Relaxed structures: Pbcn Mo2C(101) on P4/mmm TiAl(110)

3 cells of Mo2C(101) on 8 of TiAl(110), with [1-1-1] along [1-1-2]; the film is strained by +4.1% and −2.8% in the plane and −0.1% along its normal. The learned potential PET-MAD placed the film on the substrate, for up to three pairs of terminations. DFT then relaxed up to 6 Å on each side of the interface, with the rest of the substrate held and the rest of the film rigid, and the same atoms of each slab alone.

The interface (48 Al, 42 C, 84 Mo and 48 Ti atoms), relaxed in r2SCAN+rVV10:
222
Lattice="3.9686 8.1226 0 -11.9057 8.1226 0 0 0 35.84" pbc="T T F"
Al -0.003 2.028 6.633
Ti -1.988 4.061 6.631
Ti 1.981 4.061 6.631
Al -7.94 6.089 6.633
Al -3.971 6.089 6.633
Al -0.003 6.089 6.633
Ti -9.925 8.122 6.631
Ti -5.956 8.122 6.631
Ti -1.988 8.122 6.631
Ti 1.981 8.122 6.631
Al -7.94 10.15 6.633
Al -3.971 10.15 6.633
Al -0.003 10.15 6.633
Ti -5.957 12.183 6.631
Ti -1.988 12.183 6.631
Al -7.94 14.212 6.633
Al -1.984 2.029 8.564
Ti -3.968 4.059 8.601
Ti 0.001 4.059 8.601
Al -5.953 6.09 8.564
Al -1.984 6.09 8.564
Al 1.984 6.09 8.564
Ti -7.936 8.121 8.601
Ti -3.968 8.121 8.601
Ti 0.001 8.121 8.601
Al -9.922 10.152 8.564
Al -5.953 10.152 8.564
Al -1.984 10.152 8.564
Ti -7.936 12.182 8.601
Ti -3.968 12.182 8.601
Al -5.953 14.213 8.564
Ti -7.936 16.243 8.601
Al -0.001 2.03 10.565
Ti -5.953 4.061 10.569
Ti -1.985 4.061 10.569
Ti 1.984 4.061 10.569
Al -7.938 6.091 10.565
Al -3.97 6.091 10.565
Al -0.001 6.091 10.565
Ti -9.922 8.122 10.569
Ti -5.953 8.122 10.569
Ti -1.985 8.122 10.569
Ti 1.984 8.122 10.569
Al -7.938 10.152 10.565
Al -3.97 10.152 10.565
Al -0.001 10.152 10.565
Ti -5.953 12.184 10.569
Al -7.938 14.213 10.565
Ti -0.01 0.057 12.514
Al -1.997 2.016 12.539
Ti -3.993 4.023 12.54
Ti 0.011 3.995 12.496
Al -1.971 6.081 12.528
Al 1.982 6.094 12.54
Ti -3.963 8.142 12.506
Ti -7.926 8.188 12.535
Ti 0.005 8.176 12.508
Al -5.936 10.141 12.542
Al -9.909 10.168 12.534
Ti -3.94 12.128 12.539
Al -5.96 6.082 12.583
Al -1.976 10.17 12.553
Ti -7.919 12.117 12.56
Al -5.939 14.203 12.569
Ti -1.911 3.959 14.444
Al -3.933 6.055 14.415
Al 0.012 6.119 14.43
Ti -9.952 8.241 14.444
Ti -1.964 8.186 14.435
Al -7.968 14.22 14.384
Ti 1.934 4.01 14.508
Al -7.93 6.095 14.49
Ti -5.924 8.231 14.523
Ti 1.973 8.203 14.533
Ti -5.804 12.031 14.542
Al 0.022 2.028 14.638
Al -3.915 10.089 14.593
Al -0.018 10.142 14.622
Al -7.939 10.159 14.693
Ti -2.04 12.089 14.661
Al -6.017 14.242 16.062
Al -1.9 6.063 16.214
Al 1.997 6.111 16.238
Al -5.95 6.218 16.166
Ti -3.849 7.748 16.524
Ti -7.735 12.347 16.471
Al -1.895 1.953 16.574
Ti -3.608 4.082 16.561
Ti -0.003 4.302 16.649
Ti -7.864 15.973 16.602
Ti -8.356 8.107 16.753
Al -5.695 9.876 16.757
Al -10.06 10.252 16.776
Ti -0.792 8.319 17.005
Al -2.582 10.673 17.04
Ti -3.975 13.117 17.289
Mo -5.276 4.936 18.31
Mo 1.461 7.72 18.268
Mo -7.864 10.349 18.343
C -8.414 6.794 18.432
Mo -6.445 7.633 18.418
C -4.418 6.88 18.467
C -1.771 9.543 18.515
Mo 0.12 10.423 18.53
C -7.205 12.315 18.545
Mo -9.269 13.05 18.466
C -1.821 1.473 18.594
C 0.737 4.167 18.581
Mo -6.437 14.249 18.698
Mo -2.505 6.123 18.814
Mo -5.268 11.462 18.847
Mo -1.162 3.4 18.904
Mo -3.744 8.845 18.886
Mo 0.162 0.775 18.96
Mo -10.324 10.915 19.938
Mo -7.622 5.573 19.962
Mo -8.889 8.181 20.001
Mo -1.035 8.204 19.952
Mo -2.306 10.974 20.025
Mo 0.286 5.542 20.1
C -10.878 7.47 20.226
C -5.63 4.81 20.347
C -1.674 4.816 20.299
C 0.981 7.478 20.293
C -8.287 10.158 20.322
C -4.283 10.271 20.305
Mo -3.616 4.014 20.538
Mo -4.87 6.725 20.539
Mo 3.024 6.69 20.492
Mo -6.24 9.4 20.548
Mo 1.717 9.37 20.633
Mo -7.574 12.11 20.583
Mo -2.247 6.217 21.745
Mo -11.491 8.889 21.744
Mo -4.935 11.657 21.732
Mo -0.883 3.516 21.825
Mo -3.513 8.941 21.801
Mo -6.165 14.363 21.779
C -2.853 2.72 22.027
C 1.131 2.695 21.982
C -5.474 8.125 22.024
C -1.511 8.126 22.002
C -4.157 13.536 22.012
C -8.137 13.556 22.014
Mo 1.806 4.652 22.285
Mo -7.446 7.364 22.276
Mo -8.791 10.051 22.339
Mo -0.835 10.073 22.283
Mo -6.142 4.651 22.371
Mo 0.47 7.358 22.356
Mo -2.026 1.398 23.462
Mo -3.355 4.099 23.508
Mo -4.671 6.813 23.462
Mo 3.26 6.806 23.508
Mo -6 9.514 23.508
Mo -7.317 12.228 23.462
C -0.019 0.629 23.789
C -2.664 6.044 23.789
C 1.301 6.033 23.77
C -7.959 8.74 23.77
C -1.345 11.448 23.77
C -5.31 11.459 23.789
Mo -0.654 5.227 24.024
Mo -9.914 7.934 24.024
Mo -3.299 10.642 24.024
Mo 0.714 2.543 24.051
Mo -1.932 7.958 24.051
Mo -4.577 13.373 24.051
Mo -5.866 4.737 25.231
Mo 2.118 4.773 25.245
Mo 0.748 7.444 25.231
Mo -7.142 7.48 25.245
Mo -8.512 10.152 25.231
Mo -0.528 10.188 25.245
C 0.154 3.965 25.484
C -9.106 6.673 25.484
C -5.166 6.66 25.514
C -2.492 9.38 25.484
C 1.449 9.368 25.514
C -7.811 12.075 25.514
Mo -0.534 0.478 25.807
Mo -1.782 3.181 25.769
Mo -3.179 5.894 25.807
Mo -4.428 8.596 25.769
Mo -5.825 11.309 25.807
Mo -7.074 14.011 25.769
Mo 0.936 2.707 26.99
Mo -0.357 5.325 27.009
Mo -9.617 8.033 27.009
Mo -1.71 8.123 26.99
Mo -3.003 10.74 27.009
Mo -4.356 13.537 26.99
C -2.328 4.558 27.241
C -4.974 9.973 27.241
C -7.62 15.388 27.241
C -6.287 4.58 27.28
C 0.327 7.288 27.28
C -8.933 9.995 27.28
Mo -4.277 3.765 27.479
Mo 2.338 6.472 27.479
Mo -6.922 9.18 27.479
Mo -5.523 6.486 27.575
Mo 1.091 9.193 27.575
Mo -8.169 11.901 27.575
Mo -0.188 0.749 28.467
Mo -2.834 6.164 28.467
Mo -5.48 11.579 28.467
Mo -1.582 3.188 28.631
Mo -4.227 8.604 28.631
Mo -6.873 14.019 28.631
C -3.513 2.51 29.017
C -6.158 7.925 29.017
C -8.804 13.34 29.017
Mo 1.193 4.516 29.07
Mo -0.383 7.049 29.12
Mo -8.067 7.224 29.07
Mo -9.643 9.757 29.12
Mo -1.452 9.931 29.07
Mo -3.029 12.464 29.12
C 0.387 2.606 29.256
C -2.258 8.021 29.256
C -4.904 13.437 29.256

The strained slab of Pbcn Mo2C(101) alone (42 C and 84 Mo atoms), relaxed in r2SCAN+rVV10:
126
Lattice="3.9686 8.1226 0 -11.9057 8.1226 0 0 0 24" pbc="T T F"
C -1.866 1.54 6.473
C -4.512 6.954 6.473
C -7.157 12.369 6.473
Mo -5.048 5.013 6.625
Mo 1.567 7.721 6.625
Mo -7.694 10.429 6.625
C 0.855 4.227 6.773
C -8.405 6.934 6.773
Mo -6.513 7.703 6.788
C -1.791 9.642 6.773
Mo 0.102 10.411 6.788
Mo -9.159 13.118 6.788
Mo -0.951 3.317 7.14
Mo -3.597 8.732 7.14
Mo -6.243 14.148 7.14
Mo -0.013 0.758 7.318
Mo -2.659 6.173 7.318
Mo -5.304 11.588 7.318
Mo -7.624 5.508 8.158
Mo -1.01 8.215 8.158
Mo -10.27 10.923 8.158
Mo 0.29 5.552 8.295
Mo -8.97 8.259 8.295
Mo -2.356 10.967 8.295
C -1.629 4.732 8.489
C -5.598 4.784 8.524
C -10.889 7.44 8.489
C 1.016 7.491 8.524
C -4.275 10.147 8.489
C -8.244 10.199 8.524
Mo -3.592 3.937 8.725
Mo 3.022 6.644 8.725
Mo -6.238 9.352 8.725
Mo -4.898 6.72 8.768
Mo 1.716 9.428 8.768
Mo -7.544 12.135 8.768
Mo -0.866 3.493 10.019
Mo -2.183 6.189 9.963
Mo -11.443 8.897 9.963
Mo -3.511 8.908 10.019
Mo -4.828 11.604 9.963
Mo -6.157 14.323 10.019
C 1.164 2.7 10.196
C -1.482 8.115 10.196
C -4.128 13.53 10.196
C -2.824 2.689 10.264
C -5.469 8.104 10.264
C -8.115 13.519 10.264
Mo 1.816 4.661 10.512
Mo -7.444 7.368 10.512
Mo -0.83 10.076 10.512
Mo -6.101 4.643 10.563
Mo 0.513 7.351 10.563
Mo -8.747 10.059 10.563
Mo -1.986 1.39 11.687
Mo -3.315 4.091 11.733
Mo -4.632 6.805 11.687
Mo 3.299 6.799 11.733
Mo -5.961 9.507 11.733
Mo -7.278 12.22 11.687
C 0.021 0.621 12.013
C -2.625 6.036 12.013
C 1.34 6.025 11.995
C -7.92 8.732 11.995
C -1.305 11.44 11.995
C -5.271 11.451 12.013
Mo -0.614 5.219 12.249
Mo -9.874 7.926 12.249
Mo -3.26 10.634 12.249
Mo 0.753 2.535 12.276
Mo -1.892 7.951 12.276
Mo -4.538 13.366 12.276
Mo -5.827 4.729 13.456
Mo 2.157 4.765 13.47
Mo 0.787 7.437 13.456
Mo -7.103 7.473 13.47
Mo -8.473 10.144 13.456
Mo -0.488 10.18 13.47
C 0.194 3.958 13.709
C -9.066 6.665 13.709
C -5.126 6.652 13.739
C -2.452 9.373 13.709
C 1.488 9.36 13.739
C -7.772 12.068 13.739
Mo -0.494 0.471 14.032
Mo -1.743 3.173 13.993
Mo -3.14 5.886 14.032
Mo -4.389 8.588 13.993
Mo -5.786 11.301 14.032
Mo -7.035 14.003 13.993
Mo 0.975 2.7 15.215
Mo -0.317 5.318 15.234
Mo -9.578 8.025 15.234
Mo -1.671 8.115 15.215
Mo -2.963 10.733 15.234
Mo -4.316 13.53 15.215
C -6.248 4.573 15.505
C -2.289 4.551 15.466
C 0.366 7.28 15.505
C -8.894 9.988 15.505
C -4.935 9.966 15.466
C -7.58 15.381 15.466
Mo -4.237 3.757 15.704
Mo 2.377 6.465 15.704
Mo -6.883 9.172 15.704
Mo -5.484 6.478 15.8
Mo 1.131 9.185 15.8
Mo -8.13 11.893 15.8
Mo -0.149 0.741 16.692
Mo -2.795 6.156 16.692
Mo -5.44 11.571 16.692
Mo -1.542 3.181 16.855
Mo -4.188 8.596 16.855
Mo -6.834 14.011 16.855
C -3.473 2.502 17.242
C -6.119 7.917 17.242
C -8.765 13.332 17.242
Mo 1.233 4.508 17.295
Mo -0.343 7.042 17.344
Mo -8.027 7.216 17.295
Mo -9.603 9.749 17.344
Mo -1.413 9.924 17.295
Mo -2.989 12.457 17.344
C 0.427 2.599 17.48
C -2.219 8.014 17.48
C -4.865 13.429 17.48

The interface (48 Al, 42 C, 84 Mo and 48 Ti atoms), relaxed in r2SCAN+rVV10:
222
Lattice="3.9686 8.1226 0 -11.9057 8.1226 0 0 0 35.84" pbc="T T F"
Al -0.003 2.028 6.503
Ti -1.988 4.061 6.502
Ti 1.981 4.061 6.502
Al -7.94 6.089 6.503
Al -3.971 6.089 6.503
Al -0.003 6.089 6.503
Ti -9.925 8.122 6.502
Ti -5.956 8.122 6.502
Ti -1.988 8.122 6.502
Ti 1.981 8.122 6.502
Al -7.94 10.15 6.503
Al -3.971 10.15 6.503
Al -0.003 10.15 6.503
Ti -5.957 12.183 6.502
Ti -1.988 12.183 6.502
Al -7.94 14.212 6.503
Al -1.984 2.029 8.435
Al -5.953 6.09 8.435
Al -1.984 6.09 8.435
Al 1.984 6.09 8.435
Al -9.922 10.152 8.435
Al -5.953 10.152 8.435
Al -1.984 10.152 8.435
Al -5.953 14.213 8.435
Ti -3.968 4.059 8.472
Ti 0.001 4.059 8.472
Ti -7.936 8.121 8.472
Ti -3.968 8.121 8.472
Ti 0.001 8.121 8.472
Ti -7.936 12.182 8.472
Ti -3.968 12.182 8.472
Ti -7.936 16.243 8.472
Al -0.001 2.03 10.436
Ti -5.953 4.061 10.44
Ti -1.985 4.061 10.44
Ti 1.984 4.061 10.44
Al -7.938 6.091 10.436
Al -3.97 6.091 10.436
Al -0.001 6.091 10.436
Ti -9.922 8.122 10.44
Ti -5.953 8.122 10.44
Ti -1.985 8.122 10.44
Ti 1.984 8.122 10.44
Al -7.938 10.152 10.436
Al -3.97 10.152 10.436
Al -0.001 10.152 10.436
Ti -5.953 12.184 10.44
Al -7.938 14.213 10.436
Al -2 2.007 12.403
Ti -3.977 4.039 12.362
Ti -0.01 4.055 12.399
Al -5.948 6.096 12.448
Al -2.013 6.065 12.388
Al 1.987 6.08 12.374
Ti -11.851 8.136 12.381
Ti -7.917 8.124 12.439
Ti -4.006 8.126 12.392
Ti -0.033 8.082 12.354
Al -2.007 10.142 12.41
Ti -7.914 12.227 12.429
Ti -3.959 12.213 12.399
Al -5.905 14.261 12.429
Al -9.889 10.173 12.507
Al -5.958 10.171 12.462
Al -0.089 2.016 14.327
Ti -2.055 8.029 14.319
Ti 1.93 7.98 14.266
Al -0.043 10.099 14.299
Al -7.88 14.364 14.304
Ti -5.907 4.049 14.363
Ti -2.06 4.086 14.373
Ti 1.956 4.232 14.437
Al -0.092 6.019 14.407
Al -3.965 6.061 14.38
Al -3.964 10.165 14.395
Ti -5.817 12.307 14.38
Ti -5.959 8.09 14.488
Al -7.915 10.197 14.46
Al -7.788 6.09 14.583
Ti -9.721 8.077 14.569
Al -2.128 1.835 16.111
Al -10.251 10.324 16.131
Ti -7.724 12.476 16.142
Al -1.951 10.085 16.194
Ti -0.191 7.996 16.257
Al -5.882 10.312 16.302
Al -5.63 5.816 16.389
Al 2.058 6.303 16.444
Ti -4.003 3.852 16.523
Ti -11.802 8.221 16.51
Ti -3.948 8.35 16.598
Ti -0.371 3.835 16.66
Al -2.199 6.022 16.703
Ti -3.798 12.022 16.732
Al -5.604 14.339 16.774
Mo -7.089 7.615 17.05
Ti -8.191 9.799 17.414
Mo -9.467 12.206 17.793
Mo -0.054 9.503 18.053
Mo -4.256 6.614 18.54
Mo -6.615 12.084 18.506
Mo -1.357 1.291 18.568
Mo -7.999 14.806 18.582
C -4.627 3.343 18.697
C -0.727 3.254 18.711
Mo -2.674 4.11 18.727
C 1.948 5.956 18.69
C -3.459 8.577 18.723
Mo -5.4 9.454 18.725
C -5.99 14.03 18.81
Mo -1.562 7.689 18.944
C -7.309 8.635 18.893
Mo -2.606 10.561 18.901
Mo -10.72 10.396 18.953
Mo 0.056 5.174 19.099
Mo -9.261 7.84 19.14
Mo -4.012 13.311 19.083
Mo -6.551 7.256 20.189
Mo 1.468 7.354 20.199
Mo -7.866 10.089 20.292
Mo -9.072 12.864 20.31
Mo -5.149 4.532 20.357
Mo 0.219 10.191 20.359
C -3.155 11.922 20.412
C -0.53 6.647 20.472
C -9.795 9.28 20.533
C -4.518 6.506 20.596
C 2.173 9.287 20.606
C -7.104 11.98 20.569
Mo -5.085 11.148 20.749
Mo -1.047 3.086 20.811
Mo -2.481 5.747 20.81
Mo -11.725 8.439 20.798
Mo -3.77 8.431 20.804
Mo -6.366 13.873 20.843
Mo 0.282 5.335 21.989
Mo -1.154 8.001 21.963
Mo -10.373 10.696 21.966
Mo -2.38 10.719 22.035
Mo -3.715 13.349 21.985
Mo -8.988 7.995 22.061
C -6.996 7.17 22.247
C -1.661 4.499 22.283
C -4.334 9.885 22.259
C -0.37 9.884 22.322
C -9.64 12.606 22.303
C -6.977 15.308 22.288
Mo 2.959 6.443 22.534
Mo -6.305 9.132 22.536
Mo -3.626 3.727 22.562
Mo -5.019 6.419 22.614
Mo 1.638 9.118 22.615
Mo -7.65 11.837 22.614
Mo -0.863 3.171 23.72
Mo -3.509 8.586 23.72
Mo -6.155 14.001 23.72
Mo -2.192 5.872 23.765
Mo -11.452 8.58 23.765
Mo -4.838 11.287 23.765
C 1.144 2.402 24.046
C -4.151 5.098 24.027
C -1.502 7.817 24.046
C 2.463 7.806 24.027
C -6.797 10.514 24.027
C -4.148 13.232 24.046
Mo -6.106 4.292 24.281
Mo 1.877 4.316 24.308
Mo -7.383 7.024 24.308
Mo 0.509 7 24.281
Mo -8.751 9.707 24.281
Mo -0.769 9.732 24.308
Mo -3.36 3.857 25.52
Mo -4.709 6.524 25.457
Mo 1.905 9.232 25.457
Mo -6.006 9.272 25.52
Mo -7.355 11.939 25.457
Mo -8.652 14.687 25.52
C -1.365 3.035 25.751
C 1.321 5.716 25.794
C -7.939 8.423 25.794
C -4.011 8.45 25.751
C -1.325 11.131 25.794
C -6.656 13.865 25.751
Mo -0.641 4.976 26.006
Mo -9.9 7.684 26.006
Mo -3.286 10.392 26.006
Mo 0.624 2.251 26.058
Mo -2.022 7.666 26.058
Mo -4.667 13.082 26.058
Mo -5.782 4.422 27.288
Mo 0.832 7.13 27.288
Mo -7.049 7.151 27.301
Mo -8.428 9.837 27.288
Mo -0.435 9.858 27.301
Mo -9.695 12.566 27.301
C -1.173 6.382 27.492
C -10.433 9.09 27.492
C -3.819 11.797 27.492
C -5.098 6.345 27.607
C 1.516 9.053 27.607
C -7.744 11.76 27.607
Mo -3.145 5.559 27.658
Mo 3.469 8.267 27.658
Mo -5.791 10.975 27.658
Mo -1.73 2.841 27.783
Mo -4.375 8.256 27.783
Mo -7.021 13.671 27.783
Mo 0.892 2.591 28.7
Mo -1.753 8.006 28.7
Mo -4.399 13.421 28.7
Mo -0.563 5.026 28.876
Mo -9.823 7.734 28.876
Mo -3.208 10.441 28.876
Mo -4.351 3.494 29.226
C -2.463 4.301 29.21
Mo 2.263 6.201 29.226
Mo -6.997 8.909 29.226
C -5.109 9.716 29.21
C -7.754 15.132 29.21
C 1.447 4.392 29.384
C -7.813 7.099 29.384
C -1.199 9.807 29.384

The strained slab of Pbcn Mo2C(101) alone (42 C and 84 Mo atoms), relaxed in r2SCAN+rVV10:
126
Lattice="3.9686 8.1226 0 -11.9057 8.1226 0 0 0 25.6" pbc="T T F"
Mo -6.626 6.905 6.999
Mo -0.012 9.613 6.999
Mo -9.272 12.32 6.999
C -0.758 3.26 7.697
C -3.404 8.675 7.697
C -6.049 14.09 7.697
Mo -1.505 1.387 7.775
C -4.657 3.238 7.8
C 1.957 5.946 7.8
Mo -4.151 6.801 7.775
C -7.303 8.653 7.8
Mo -6.796 12.216 7.775
Mo -2.689 4.087 7.945
Mo -5.335 9.502 7.945
Mo -7.981 14.917 7.945
Mo 1.153 2.603 8.414
Mo 0.089 5.067 8.371
Mo -9.171 7.774 8.371
Mo -1.492 8.018 8.414
Mo -2.556 10.482 8.371
Mo -4.138 13.433 8.414
Mo -5.16 4.603 9.371
Mo 1.454 7.31 9.371
Mo -6.466 7.354 9.43
Mo -7.806 10.018 9.371
Mo 0.148 10.061 9.43
Mo -9.112 12.769 9.43
C -0.518 6.592 9.674
C -9.778 9.299 9.674
C -3.163 12.007 9.674
C -4.452 6.549 9.762
C 2.163 9.256 9.762
C -7.097 11.964 9.762
Mo -2.468 5.715 9.908
Mo -11.728 8.422 9.908
Mo -5.114 11.13 9.908
Mo -1.126 3.075 10.008
Mo -3.771 8.491 10.008
Mo -6.417 13.906 10.008
Mo -7.695 5.29 11.153
Mo 0.266 5.324 11.194
Mo -8.994 8.031 11.194
Mo -1.081 7.997 11.153
Mo -10.341 10.705 11.153
Mo -2.38 10.739 11.194
C -1.682 4.503 11.46
C -6.984 7.2 11.481
C -4.328 9.918 11.46
C -0.37 9.907 11.481
C -9.63 12.615 11.481
C -6.974 15.334 11.46
Mo -3.656 3.744 11.727
Mo 2.958 6.451 11.727
Mo -6.301 9.159 11.727
Mo -5.004 6.415 11.779
Mo 1.61 9.122 11.778
Mo -7.65 11.83 11.778
Mo -0.861 3.189 12.901
Mo -2.19 5.89 12.947
Mo -11.45 8.598 12.947
Mo -3.506 8.604 12.901
Mo -4.835 11.305 12.947
Mo -6.152 14.019 12.901
C 1.146 2.42 13.228
C -4.149 5.116 13.209
C -1.5 7.835 13.228
C 2.466 7.824 13.209
C -6.794 10.531 13.209
C -4.145 13.25 13.228
Mo -6.103 4.31 13.463
Mo 1.879 4.334 13.49
Mo -7.381 7.042 13.49
Mo 0.511 7.018 13.463
Mo -8.749 9.725 13.463
Mo -0.767 9.749 13.49
Mo -4.707 6.542 14.639
Mo 1.908 9.25 14.639
Mo -7.352 11.957 14.639
Mo -3.358 3.874 14.702
Mo -6.004 9.29 14.702
Mo -8.649 14.705 14.702
C -1.363 3.053 14.932
C -4.008 8.468 14.932
C -6.654 13.883 14.932
C 1.323 5.733 14.976
C -7.937 8.441 14.976
C -1.322 11.148 14.976
Mo 0.626 2.269 15.239
Mo -0.638 4.994 15.187
Mo -9.898 7.702 15.187
Mo -2.019 7.684 15.239
Mo -3.284 10.409 15.187
Mo -4.665 13.099 15.239
Mo -5.78 4.44 16.47
Mo 0.834 7.147 16.47
Mo -7.047 7.169 16.482
Mo -8.426 9.855 16.47
Mo -0.432 9.876 16.482
Mo -9.692 12.584 16.482
C -1.171 6.4 16.674
C -10.431 9.108 16.674
C -3.816 11.815 16.674
Mo -3.143 5.577 16.84
C -5.096 6.363 16.789
Mo 3.471 8.285 16.84
C 1.518 9.071 16.789
Mo -5.788 10.992 16.84
C -7.742 11.778 16.789
Mo -1.727 2.858 16.965
Mo -4.373 8.274 16.965
Mo -7.019 13.689 16.965
Mo 0.895 2.608 17.882
Mo -1.751 8.023 17.882
Mo -4.397 13.438 17.882
Mo -0.56 5.044 18.058
Mo -9.82 7.751 18.058
Mo -3.206 10.459 18.058
Mo -4.348 3.511 18.408
C -2.461 4.319 18.392
Mo 2.266 6.219 18.408
Mo -6.994 8.926 18.408
C -5.106 9.734 18.392
C -7.752 15.149 18.392
C 1.449 4.409 18.566
C -7.811 7.117 18.566
C -1.196 9.824 18.566

The interface (48 Al, 42 C, 84 Mo and 48 Ti atoms), relaxed in r2SCAN+rVV10:
222
Lattice="3.9686 8.1226 0 -11.9057 8.1226 0 0 0 38.4" pbc="T T F"
Al -0.003 2.028 7.701
Ti -1.988 4.061 7.699
Ti 1.981 4.061 7.699
Al -7.94 6.089 7.701
Al -3.971 6.089 7.701
Al -0.003 6.089 7.701
Ti -9.925 8.122 7.699
Ti -5.956 8.122 7.699
Ti -1.988 8.122 7.699
Ti 1.981 8.122 7.699
Al -7.94 10.15 7.701
Al -3.971 10.15 7.701
Al -0.003 10.15 7.701
Ti -5.957 12.183 7.699
Ti -1.988 12.183 7.699
Al -7.94 14.212 7.701
Al -1.984 2.029 9.633
Al -5.953 6.09 9.633
Al -1.984 6.09 9.633
Al 1.984 6.09 9.633
Al -9.922 10.152 9.633
Al -5.953 10.152 9.633
Al -1.984 10.152 9.633
Al -5.953 14.213 9.633
Ti -3.968 4.059 9.669
Ti 0.001 4.059 9.669
Ti -7.936 8.121 9.669
Ti -3.968 8.121 9.669
Ti 0.001 8.121 9.669
Ti -7.936 12.182 9.669
Ti -3.968 12.182 9.669
Ti -7.936 16.243 9.669
Al -0.001 2.03 11.633
Ti -5.953 4.061 11.637
Ti -1.985 4.061 11.637
Ti 1.984 4.061 11.637
Al -7.938 6.091 11.633
Al -3.97 6.091 11.633
Al -0.001 6.091 11.633
Ti -9.922 8.122 11.637
Ti -5.953 8.122 11.637
Ti -1.985 8.122 11.637
Ti 1.984 8.122 11.637
Al -7.938 10.152 11.633
Al -3.97 10.152 11.633
Al -0.001 10.152 11.633
Ti -5.953 12.184 11.637
Al -7.938 14.213 11.633
Ti 0.015 4.008 13.528
Ti 0.008 0.073 13.616
Al -1.987 2.02 13.635
Ti -4.005 3.984 13.573
Al -1.988 6.114 13.573
Al 1.989 6.121 13.56
Ti -7.936 8.136 13.617
Ti -3.998 8.176 13.621
Ti 0.014 8.182 13.614
Al -9.904 10.129 13.594
Al -2.001 10.128 13.645
Ti -7.894 12.151 13.574
Al -5.939 14.21 13.638
Al -5.981 6.074 13.665
Al -5.956 10.15 13.673
Ti -3.986 12.132 13.651
Ti -2.013 4.09 15.393
Al 0.021 6.04 15.433
Ti -9.882 12.142 15.384
Al -7.923 14.298 15.438
Al -3.977 6.052 15.483
Al -0.005 2.154 15.632
Al -7.992 6.048 15.622
Ti -1.936 8.087 15.611
Ti 1.943 8.093 15.618
Ti -9.853 8.189 15.637
Ti -1.913 12.027 15.634
Ti -6.029 8.158 15.688
Al -7.945 10.16 15.73
Al -4.009 10.151 15.717
Ti -6.07 12.155 15.672
Al 0.096 10.155 15.881
Al -5.931 5.952 17.319
Ti -0.049 0.119 17.416
Al -2.05 5.88 17.403
Ti -8.823 12.852 17.509
Ti -3.936 7.983 17.587
Al -6.29 14.148 17.619
Ti 0.448 4.381 17.667
Ti -0.009 7.607 17.733
Al -9.775 10.058 17.703
Ti -3.883 12.255 17.72
Al -1.77 3.064 17.78
Al -5.974 9.982 17.786
Al -1.889 10.046 17.833
Ti -7.987 7.693 18.008
Ti -4.092 4.228 18.813
C -3.241 6.068 19.129
Al 2.41 6.775 19.072
C -9.828 11.555 19.059
C -7.18 6.054 19.156
C -5.616 11.344 19.221
C -0.551 8.824 19.282
Mo 1.44 9.338 19.266
Mo -7.601 11.946 19.299
C -0.545 0.458 19.361
Mo -5.253 6.951 19.537
Mo 0.156 2.449 19.62
Mo -10.456 7.91 19.629
Mo -2.347 7.903 19.688
Mo -3.859 10.454 19.697
Mo -1.19 5.288 19.807
Mo -5.06 13.307 19.808
Mo -8.943 10.017 20.617
Mo 1.656 4.634 20.679
Mo -6.359 4.673 20.663
Mo 0.278 7.36 20.789
Mo -1.006 10.096 20.826
C -4.3 3.906 20.93
Mo -7.662 7.377 20.886
C -6.96 9.292 21.026
C -0.294 3.877 21.061
C -9.633 6.622 21.127
C 2.307 6.569 21.106
Mo -2.278 3.06 21.239
C -2.927 9.265 21.163
Mo -3.523 5.775 21.278
Mo 3.08 8.477 21.39
Mo -6.158 11.147 21.367
Mo -7.599 13.906 21.353
Mo -4.969 8.576 21.475
Mo 0.514 2.626 22.543
Mo -0.845 5.29 22.539
Mo -10.169 8.04 22.53
Mo -3.528 10.749 22.532
Mo -2.142 7.996 22.596
Mo -4.799 13.443 22.615
C -9.402 9.949 22.727
C -2.766 12.652 22.748
C -1.467 1.841 22.789
C -4.101 7.196 22.821
C -0.133 7.22 22.824
C -6.763 12.627 22.8
Mo 0.542 9.192 23.042
Mo -8.732 11.894 23.025
Mo -4.747 3.765 23.058
Mo 1.832 6.45 23.111
Mo -6.077 6.478 23.053
Mo -7.439 9.19 23.122
Mo -3.285 5.893 24.224
Mo -5.917 11.324 24.229
Mo -0.63 0.516 24.253
Mo -1.982 3.198 24.287
Mo -4.62 8.601 24.324
Mo -7.275 14.03 24.29
C -1.287 5.138 24.571
C -10.547 7.846 24.571
C -6.582 7.834 24.553
C 0.033 10.542 24.553
C -3.933 10.553 24.571
C -9.227 13.249 24.553
Mo 0.724 4.321 24.807
Mo -8.536 7.028 24.807
Mo -0.554 7.052 24.833
Mo -1.922 9.736 24.807
Mo -9.814 9.76 24.833
Mo -3.2 12.467 24.833
Mo -4.485 3.842 26.001
Mo 2.129 6.55 26.001
Mo -5.777 6.562 26.014
Mo -7.131 9.257 26.001
Mo 0.837 9.269 26.014
Mo -8.423 11.977 26.014
C -3.761 5.769 26.249
C 2.853 8.477 26.249
C -6.407 11.184 26.249
C -7.745 5.756 26.275
C -1.131 8.464 26.275
C -10.391 11.171 26.275
Mo -0.452 2.304 26.584
Mo -1.787 4.984 26.613
Mo -11.047 7.691 26.613
Mo -3.098 7.719 26.584
Mo -4.432 10.399 26.613
Mo -5.743 13.134 26.584
Mo -0.335 7.176 27.745
Mo -9.595 9.884 27.745
Mo -2.98 12.591 27.745
Mo 1.039 4.38 27.803
Mo -8.221 7.087 27.803
Mo -1.607 9.795 27.803
C -4.933 3.644 28.011
C 1.682 6.352 28.011
C -7.578 9.059 28.011
C -0.97 3.696 28.089
C -3.616 9.111 28.089
C -6.262 14.526 28.089
Mo -4.26 5.607 28.28
Mo 2.354 8.315 28.28
Mo -6.906 11.022 28.28
Mo -2.905 2.833 28.403
Mo -5.551 8.248 28.403
Mo -8.197 13.663 28.403
Mo -0.12 2.331 29.421
Mo -1.59 5.238 29.392
Mo -2.766 7.746 29.421
Mo -10.85 7.946 29.392
Mo -4.236 10.653 29.392
Mo -5.412 13.161 29.421
Mo 1.151 6.245 29.944
Mo -6.678 6.284 29.88
Mo -8.109 8.952 29.944
Mo -0.064 8.991 29.88
Mo -9.324 11.699 29.88
Mo -1.494 11.66 29.944
C -2.05 1.651 29.97
C -4.696 7.066 29.97
C -0.796 7.061 29.959
C -10.056 9.768 29.959
C -7.342 12.481 29.97
C -3.442 12.476 29.959
Mo -3.89 5.392 30.747
Mo 2.724 8.1 30.747
Mo -6.536 10.807 30.747
